Relaxed structures from a DFT study of Th at the coincidence interface of Ir(111) with O-terminated α-quartz SiO2(0001)

They can include metastable forms and reference structures, such as a clean host or a free molecule. Learned potentials proposed many of the starting structures, and made any amorphous part.

A slab (Ir77O48Si20Th), relaxed in r2SCAN with the first 25 atoms held:
146
Lattice="9.5154 2.3545 0 -6.7967 7.0634 0 0 0 35.48" pbc="T T F"
Si 3.661 5.939 15.06
Si 1.976 1.242 15.155
Si 6.921 3.018 15.202
Si -1.114 5.531 15.216
O 3.867 4.544 15.885
O -5.101 6.904 15.916
O 6.925 4.425 15.984
O 2.847 6.952 16.038
O -1.066 4.178 16.082
O 1.692 2.418 16.311
O -1.355 6.789 16.251
O 6.952 1.861 16.377
Ir 4.201 4.455 17.87
Ir -5.232 6.776 17.913
Ir 0.219 2.044 17.989
Ir 2.89 2.078 17.992
Ir 5.61 2.068 18.002
Ir 8.272 2.054 17.991
Ir -3.903 4.432 18.013
Ir -1.19 4.361 18.028
Ir 1.52 4.444 18.036
Ir 6.935 4.45 17.953
Ir -2.529 6.747 17.958
Ir 0.112 6.715 18.015
Ir 2.864 6.812 17.964
Th 2.847 7.797 6.338
O 4.623 1.491 6.447
O -0.291 0.532 6.536
O 3.848 2.826 6.522
O 4.957 6.85 6.467
O 1.997 5.694 6.785
O -1.09 2.831 7.446
O 0.957 7.694 7.65
Si -0.35 1.472 7.859
Si 4.56 2.268 7.897
Si -4.351 4.778 8.047
Si 1.088 6.128 8.06
O 3.911 8.175 8.214
O 1.163 1.693 8.436
O -0.319 5.404 8.379
O 5.832 3.015 8.461
O -2.921 5.323 8.59
O 4.725 5.871 9.01
O 3.682 1.645 9.067
O 8.389 3.097 9.111
Si -1.534 5.194 9.412
O 1.987 5.932 9.404
Si 2.167 1.44 9.646
Si 6.908 2.906 9.681
Si 3.471 5.937 10.028
O -1.456 3.795 10.236
O -4.668 7.088 10.415
O -0.098 8.556 10.413
O -1.431 6.323 10.593
O 1.895 2.529 10.803
O 6.599 4.037 10.8
O 3.551 4.588 10.907
O 3.581 7.195 11.033
Si -2.143 2.949 11.422
Si -0.683 7.472 11.434
Si -5.465 6.271 11.547
Si 2.525 3.67 11.726
O 0.041 0.041 12.059
O -3.203 3.837 12.265
O 1.246 4.451 12.343
O 0.588 6.968 12.315
O -1.034 2.422 12.489
O -1.778 8.095 12.464
O -4.48 6.062 12.832
O 3.415 3.09 12.934
Si -0.338 1.144 13.16
Si 1.224 5.802 13.215
Si -3.588 4.865 13.441
Si 4.412 2.024 13.571
O 2.762 5.977 13.715
O 1.004 1.608 13.939
O -2.245 5.496 14.086
O 5.613 2.792 14.32
O 8.215 2.826 14.278
O 0.338 5.705 14.563
O 5.131 6.479 14.648
O 3.523 1.26 14.701
Ir -1.187 1.296 20.097
Ir 4.239 1.309 20.123
Ir 5.592 3.655 20.112
Ir -3.915 6.014 20.115
Ir 1.524 6.015 20.111
Ir 4.231 6.009 20.13
Ir 2.893 8.371 20.093
Ir 1.532 1.28 20.174
Ir -2.566 3.63 20.154
Ir 0.165 3.637 20.18
Ir 2.903 3.657 20.16
Ir -1.21 5.981 20.188
Ir 0.156 8.352 20.22
Ir -1.203 2.848 22.349
Ir 0.165 0.496 22.352
Ir 1.528 2.849 22.379
Ir 6.967 2.844 22.392
Ir 4.239 2.86 22.364
Ir -2.563 5.212 22.372
Ir 0.16 5.202 22.363
Ir 2.888 5.211 22.362
Ir 5.595 5.203 22.37
Ir -3.92 7.55 22.355
Ir -1.2 7.558 22.402
Ir 1.528 7.556 22.354
Ir 4.24 7.551 22.387
Ir 0.165 2.064 24.594
Ir 2.88 2.064 24.603
Ir 5.602 2.067 24.619
Ir 8.319 2.073 24.597
Ir -3.924 4.421 24.602
Ir -1.202 4.419 24.598
Ir 1.525 4.421 24.595
Ir 4.239 4.418 24.595
Ir 6.957 4.425 24.595
Ir -5.274 6.768 24.593
Ir -2.557 6.773 24.598
Ir 0.169 6.776 24.599
Ir 2.886 6.78 24.594
Ir 1.524 1.248 26.813
Ir -1.201 1.288 26.783
Ir 4.24 1.276 26.787
Ir 0.163 3.636 26.794
Ir 2.88 3.634 26.792
Ir 5.594 3.643 26.792
Ir -2.589 3.657 26.807
Ir -1.188 5.992 26.788
Ir 1.554 6.013 26.798
Ir 0.168 8.349 26.806
Ir 2.915 8.336 26.849
Ir -3.948 5.964 26.862
Ir 4.232 6.032 26.878
Ir 0.144 0.54 28.941
Ir -2.508 5.205 28.944
Ir 2.849 5.165 28.946
Ir -3.887 7.595 28.95
Ir 1.477 7.569 28.949
Ir -1.209 2.834 28.974
Ir 1.541 2.85 28.98
Ir 4.223 2.857 28.966
Ir 6.972 2.87 28.972
Ir 0.156 5.22 28.974
Ir 5.623 5.168 28.952
Ir -1.193 7.538 28.97

A slab (Ir77O48Si20Th), relaxed in r2SCAN with the first 25 atoms held:
146
Lattice="9.5154 2.3545 0 -6.7967 7.0634 0 0 0 35.48" pbc="T T F"
Si 3.661 5.939 15.06
Si 1.976 1.242 15.155
Si 6.921 3.018 15.202
Si -1.114 5.531 15.216
O 3.867 4.544 15.885
O -5.101 6.904 15.916
O 6.925 4.425 15.984
O 2.847 6.952 16.038
O -1.066 4.178 16.082
O 1.692 2.418 16.311
O -1.355 6.789 16.251
O 6.952 1.861 16.377
Ir 4.201 4.455 17.87
Ir -5.232 6.776 17.913
Ir 0.219 2.044 17.989
Ir 2.89 2.078 17.992
Ir 5.61 2.068 18.002
Ir 8.272 2.054 17.991
Ir -3.903 4.432 18.013
Ir -1.19 4.361 18.028
Ir 1.52 4.444 18.036
Ir 6.935 4.45 17.953
Ir -2.529 6.747 17.958
Ir 0.112 6.715 18.015
Ir 2.864 6.812 17.964
O -1.037 1.631 6.497
O 3.729 2.912 6.497
O -4.233 4.865 6.525
O 0.683 6.345 6.505
O -1.4 2.828 7.51
O -4.856 6.011 7.46
O 0.127 7.463 7.522
O 3.146 3.932 7.6
Si -0.587 1.525 8.049
Si 4.141 2.724 8.052
Si -3.881 4.88 8.106
Si 0.962 6.186 8.091
O 0.941 1.609 8.489
O 5.608 3.058 8.576
O -2.447 5.327 8.644
O 2.396 6.423 8.74
O 3.525 1.543 8.958
O 0.172 5.12 9.002
O 8.185 2.907 9.088
O 4.988 6.156 9.123
Si 2.059 1.34 9.615
Si 6.705 2.781 9.723
Si -1.278 5.022 9.708
Si 3.526 6.042 9.819
O -4.832 6.916 10.245
O -1.457 3.534 10.305
O -0.256 8.361 10.317
O 3.3 4.564 10.436
O 1.866 2.393 10.825
O 6.531 3.853 10.928
O -1.366 6.075 10.93
O 3.448 7.106 11.03
Si -2.21 2.787 11.527
Si -5.529 6.184 11.52
Si -0.685 7.406 11.542
Si 2.51 3.679 11.553
O -6.774 7.061 12.05
O 1.283 4.502 12.214
O -3.245 3.76 12.279
O 0.667 7.04 12.354
O -1.779 8.106 12.485
O -1.095 2.327 12.591
O 3.566 3.22 12.681
O -4.461 6.01 12.724
Si -0.341 1.056 13.212
Si 1.255 5.793 13.199
Si -3.582 4.846 13.436
Si 4.417 2.132 13.511
O 2.784 5.937 13.696
O 1.009 1.568 13.915
O -2.246 5.497 14.063
O 8.233 2.72 14.317
O 5.638 2.866 14.253
O 0.323 5.647 14.499
O 3.489 1.397 14.612
O 5.119 6.503 14.636
Ir -1.187 1.297 20.098
Ir 4.238 1.311 20.122
Ir 5.593 3.656 20.111
Ir -3.914 6.016 20.117
Ir 1.526 6.015 20.11
Ir 4.233 6.009 20.132
Ir 2.893 8.37 20.094
Ir 1.532 1.279 20.174
Ir -2.567 3.63 20.153
Ir 0.167 3.637 20.181
Ir 2.904 3.657 20.162
Ir -1.209 5.981 20.188
Ir 0.158 8.351 20.22
Ir -1.201 2.85 22.347
Ir 0.168 0.495 22.352
Ir 1.528 2.85 22.378
Ir 6.967 2.846 22.387
Ir 4.241 2.859 22.36
Ir -2.562 5.211 22.372
Ir 0.161 5.201 22.361
Ir 2.89 5.213 22.363
Ir 5.598 5.205 22.375
Ir -3.921 7.551 22.36
Ir -1.197 7.559 22.398
Ir 1.53 7.554 22.359
Ir 4.241 7.553 22.391
Ir 0.166 2.064 24.596
Ir 2.88 2.057 24.598
Ir 5.602 2.067 24.599
Ir 8.317 2.077 24.586
Ir -3.922 4.423 24.613
Ir -1.198 4.42 24.6
Ir 1.526 4.421 24.597
Ir 4.241 4.412 24.586
Ir 6.956 4.43 24.591
Ir -5.274 6.767 24.605
Ir -2.55 6.776 24.588
Ir 0.179 6.775 24.595
Ir 2.89 6.778 24.605
Ir -1.209 1.281 26.78
Ir 1.524 1.251 26.814
Ir 4.251 1.28 26.78
Ir 0.165 3.635 26.798
Ir 2.893 3.629 26.789
Ir 5.596 3.636 26.786
Ir -2.584 3.661 26.81
Ir -1.188 6.005 26.784
Ir 1.557 6.01 26.799
Ir 2.897 8.34 26.85
Ir 0.165 8.354 26.801
Ir -3.934 5.98 26.866
Ir 4.243 6.012 26.88
Ir 0.164 0.568 28.975
Ir 1.517 2.84 28.984
Ir 6.98 2.827 28.976
Ir -1.2 2.864 28.979
Ir 4.262 2.88 28.968
Ir -2.487 5.179 28.982
Ir 0.184 5.199 28.979
Ir 2.818 5.168 28.983
Ir 5.669 5.155 28.982
Ir 1.453 7.533 28.979
Ir -3.894 7.637 28.978
Ir -1.226 7.559 28.971
Th 4.248 7.559 29.871

A slab (Ir78O48Si20Th), relaxed in r2SCAN with the first 25 atoms held:
147
Lattice="9.5154 2.3545 0 -6.7967 7.0634 0 0 0 35.48" pbc="T T F"
Si 3.661 5.939 15.06
Si 1.976 1.242 15.155
Si 6.921 3.018 15.202
Si -1.114 5.531 15.216
O 3.867 4.544 15.885
O -5.101 6.904 15.916
O 6.925 4.425 15.984
O 2.847 6.952 16.038
O -1.066 4.178 16.082
O 1.692 2.418 16.311
O -1.355 6.789 16.251
O 6.952 1.861 16.377
Ir 4.201 4.455 17.87
Ir -5.232 6.776 17.913
Ir 0.219 2.044 17.989
Ir 2.89 2.078 17.992
Ir 5.61 2.068 18.002
Ir 8.272 2.054 17.991
Ir -3.903 4.432 18.013
Ir -1.19 4.361 18.028
Ir 1.52 4.444 18.036
Ir 6.935 4.45 17.953
Ir -2.529 6.747 17.958
Ir 0.112 6.715 18.015
Ir 2.864 6.812 17.964
O 0.709 4.548 5.998
Th 6.456 4.156 6.277
O 4.583 2.956 6.397
O 8.051 2.662 6.658
O 1.275 5.532 6.656
O 5.706 6.146 6.771
O -1.541 2.515 7.694
O -4.553 6.117 7.83
Si 3.984 2.768 7.88
Si -0.827 1.076 7.958
O 2.741 3.805 8.052
Si -3.751 4.735 8.077
O 0.766 1.124 8.172
O 3.443 1.319 8.318
Si 1.698 4.99 8.254
O -2.249 5.158 8.537
O 5.372 3.192 8.73
Si -4.665 7.495 8.693
O 2.456 6.26 8.879
O 0.316 4.719 8.995
O 7.994 2.799 9.294
O 5.077 6.264 9.317
Si -1.159 4.806 9.665
Si 6.497 2.806 9.879
Si 3.628 6.157 10.019
O -4.671 7.031 10.256
O -1.494 3.415 10.392
O -0.587 8.381 10.385
O 2.007 2.573 10.535
O 3.459 4.775 10.808
O -1.229 5.929 10.843
O 6.402 3.842 11.121
O 3.402 7.359 11.052
Si -5.471 6.403 11.503
Si -0.714 7.285 11.542
Si -2.307 2.799 11.622
Si 2.556 3.635 11.559
O 0.078 0.231 12.018
O -3.341 3.85 12.28
O 1.305 4.39 12.326
O 0.703 6.973 12.282
O -1.748 7.863 12.646
O 3.564 3.033 12.694
O -1.25 2.406 12.783
O -4.473 6.144 12.778
Si -0.365 1.155 13.248
Si 1.261 5.748 13.184
Si -3.632 4.926 13.444
Si 4.439 2.001 13.53
O 2.783 5.932 13.714
O 0.985 1.649 13.975
O -2.271 5.489 14.104
O 5.639 2.801 14.272
O 8.261 2.72 14.354
O 0.316 5.683 14.503
O 3.507 1.345 14.693
O 5.1 6.559 14.669
Ir -1.188 1.297 20.098
Ir 4.239 1.303 20.119
Ir 5.588 3.657 20.107
Ir -3.915 6.014 20.117
Ir 1.526 6.014 20.111
Ir 4.23 6.007 20.133
Ir 2.893 8.371 20.096
Ir 1.532 1.28 20.174
Ir -2.566 3.63 20.154
Ir 0.165 3.637 20.181
Ir 2.902 3.654 20.162
Ir -1.208 5.981 20.189
Ir 0.159 8.353 20.213
Ir 0.164 0.496 22.355
Ir -1.202 2.847 22.352
Ir 1.529 2.849 22.382
Ir 4.241 2.85 22.355
Ir 6.96 2.848 22.384
Ir -2.561 5.212 22.375
Ir 0.16 5.201 22.366
Ir 2.89 5.208 22.366
Ir 5.596 5.2 22.375
Ir -3.919 7.551 22.361
Ir -1.192 7.561 22.394
Ir 1.526 7.556 22.358
Ir 4.24 7.552 22.383
Ir 0.165 2.065 24.597
Ir 2.884 2.066 24.604
Ir 5.601 2.067 24.607
Ir 8.32 2.071 24.6
Ir -3.917 4.419 24.602
Ir -1.197 4.417 24.601
Ir 1.523 4.419 24.598
Ir 4.242 4.418 24.601
Ir 6.961 4.42 24.597
Ir -5.274 6.773 24.594
Ir -2.558 6.773 24.602
Ir 0.166 6.775 24.6
Ir 2.883 6.775 24.595
Ir -1.197 1.284 26.803
Ir 1.524 1.282 26.811
Ir 4.242 1.28 26.801
Ir -2.557 3.64 26.805
Ir 0.164 3.635 26.804
Ir 2.882 3.636 26.813
Ir 5.599 3.638 26.806
Ir -3.918 5.989 26.811
Ir -1.192 5.991 26.807
Ir 1.525 5.994 26.795
Ir 4.24 5.99 26.821
Ir 0.165 8.346 26.823
Ir 2.882 8.348 26.8
Ir 0.164 0.499 28.976
Ir -1.195 2.848 28.975
Ir 4.244 2.85 28.975
Ir 1.523 2.857 28.982
Ir 6.959 2.857 28.981
Ir -2.553 5.213 28.978
Ir 0.166 5.203 28.975
Ir 2.878 5.205 28.98
Ir 5.609 5.207 28.98
Ir -3.912 7.561 28.978
Ir -1.196 7.556 28.979
Ir 1.528 7.562 28.977
Ir 4.239 7.559 28.982

A slab (Ir78O48Si20), relaxed in r2SCAN with the first 25 atoms held:
146
Lattice="9.5154 2.3545 0 -6.7967 7.0634 0 0 0 35.48" pbc="T T F"
Si 3.661 5.939 15.06
Si 1.976 1.242 15.155
Si 6.921 3.018 15.202
Si -1.114 5.531 15.216
O 3.867 4.544 15.885
O -5.101 6.904 15.916
O 6.925 4.425 15.984
O 2.847 6.952 16.038
O -1.066 4.178 16.082
O 1.692 2.418 16.311
O -1.355 6.789 16.251
O 6.952 1.861 16.377
Ir 4.201 4.455 17.87
Ir -5.232 6.776 17.913
Ir 0.219 2.044 17.989
Ir 2.89 2.078 17.992
Ir 5.61 2.068 18.002
Ir 8.272 2.054 17.991
Ir -3.903 4.432 18.013
Ir -1.19 4.361 18.028
Ir 1.52 4.444 18.036
Ir 6.935 4.45 17.953
Ir -2.529 6.747 17.958
Ir 0.112 6.715 18.015
Ir 2.864 6.812 17.964
O -1.031 1.694 6.272
O 0.689 3.744 6.26
O 4.423 2.601 6.431
O 0.95 4.953 6.647
O 5.916 5.974 6.881
O -0.929 2.942 7.067
Si -0.687 1.436 7.867
Si 3.91 2.599 7.932
O -4.63 5.957 7.878
O 2.611 3.568 8.146
Si -3.718 4.617 8.106
Si 1.685 4.835 8.25
O 0.764 1.035 8.282
O 3.424 1.135 8.434
O -2.255 5.177 8.607
O 2.519 6.141 8.681
Si -4.664 7.319 8.749
O 7.691 3.236 8.795
O 5.062 3.079 8.98
O 0.328 4.749 9.088
O 5.1 6.188 9.388
Si -1.148 4.918 9.733
Si 6.423 2.899 9.777
Si 3.59 6.082 9.941
O -4.697 6.916 10.311
O -0.189 8.456 10.323
O -1.457 3.494 10.419
O 1.855 2.477 10.73
O 3.321 4.725 10.739
O -1.188 6.087 10.842
O 3.285 7.296 10.959
O 6.479 3.878 11.059
Si -5.55 6.291 11.515
Si -0.611 7.441 11.504
Si -2.269 2.821 11.625
Si 2.459 3.639 11.603
O 0.018 0.157 12.012
O -3.317 3.833 12.308
O 1.232 4.465 12.335
O 0.706 7.072 12.376
O -1.741 8.077 12.473
O -1.217 2.394 12.77
O 3.511 3.163 12.765
O -4.571 6.04 12.799
Si -0.365 1.121 13.237
Si 1.254 5.805 13.214
Si 4.415 2.08 13.505
Si -3.634 4.902 13.47
O 2.792 5.958 13.708
O 0.986 1.612 13.961
O -2.271 5.52 14.091
O 5.626 2.823 14.286
O 8.252 2.711 14.35
O 0.328 5.705 14.541
O 3.5 1.332 14.634
O 5.124 6.53 14.705
Ir -1.188 1.297 20.098
Ir 4.238 1.303 20.118
Ir 5.588 3.657 20.107
Ir -3.915 6.014 20.118
Ir 1.525 6.014 20.111
Ir 4.23 6.007 20.133
Ir 2.893 8.37 20.096
Ir 1.532 1.279 20.174
Ir -2.567 3.63 20.154
Ir 0.166 3.637 20.181
Ir 2.902 3.654 20.163
Ir -1.208 5.981 20.188
Ir 0.159 8.353 20.213
Ir 0.164 0.496 22.355
Ir -1.202 2.847 22.352
Ir 1.528 2.849 22.382
Ir 4.241 2.849 22.355
Ir 6.96 2.848 22.384
Ir -2.561 5.212 22.375
Ir 0.16 5.201 22.366
Ir 2.889 5.208 22.366
Ir 5.596 5.2 22.375
Ir -3.92 7.551 22.361
Ir -1.192 7.561 22.394
Ir 1.526 7.556 22.358
Ir 4.24 7.552 22.383
Ir 0.165 2.065 24.597
Ir 2.884 2.066 24.604
Ir 5.6 2.067 24.607
Ir 8.319 2.071 24.6
Ir -3.917 4.418 24.602
Ir -1.198 4.417 24.601
Ir 1.523 4.419 24.598
Ir 4.241 4.418 24.601
Ir 6.96 4.42 24.597
Ir -5.275 6.773 24.594
Ir -2.558 6.773 24.602
Ir 0.166 6.775 24.6
Ir 2.883 6.774 24.595
Ir -1.197 1.284 26.803
Ir 1.523 1.281 26.811
Ir 4.242 1.28 26.801
Ir -2.558 3.64 26.805
Ir 0.163 3.635 26.804
Ir 2.881 3.636 26.813
Ir 5.599 3.637 26.806
Ir -3.918 5.989 26.811
Ir -1.193 5.991 26.807
Ir 1.525 5.994 26.795
Ir 4.239 5.99 26.822
Ir 0.165 8.345 26.823
Ir 2.882 8.348 26.8
Ir 0.164 0.499 28.976
Ir -1.195 2.848 28.975
Ir 4.244 2.85 28.975
Ir 1.523 2.857 28.982
Ir 6.959 2.857 28.981
Ir -2.553 5.213 28.978
Ir 0.166 5.203 28.975
Ir 2.878 5.205 28.98
Ir 5.609 5.207 28.98
Ir -3.912 7.561 28.978
Ir -1.197 7.556 28.979
Ir 1.528 7.562 28.977
Ir 4.238 7.559 28.982
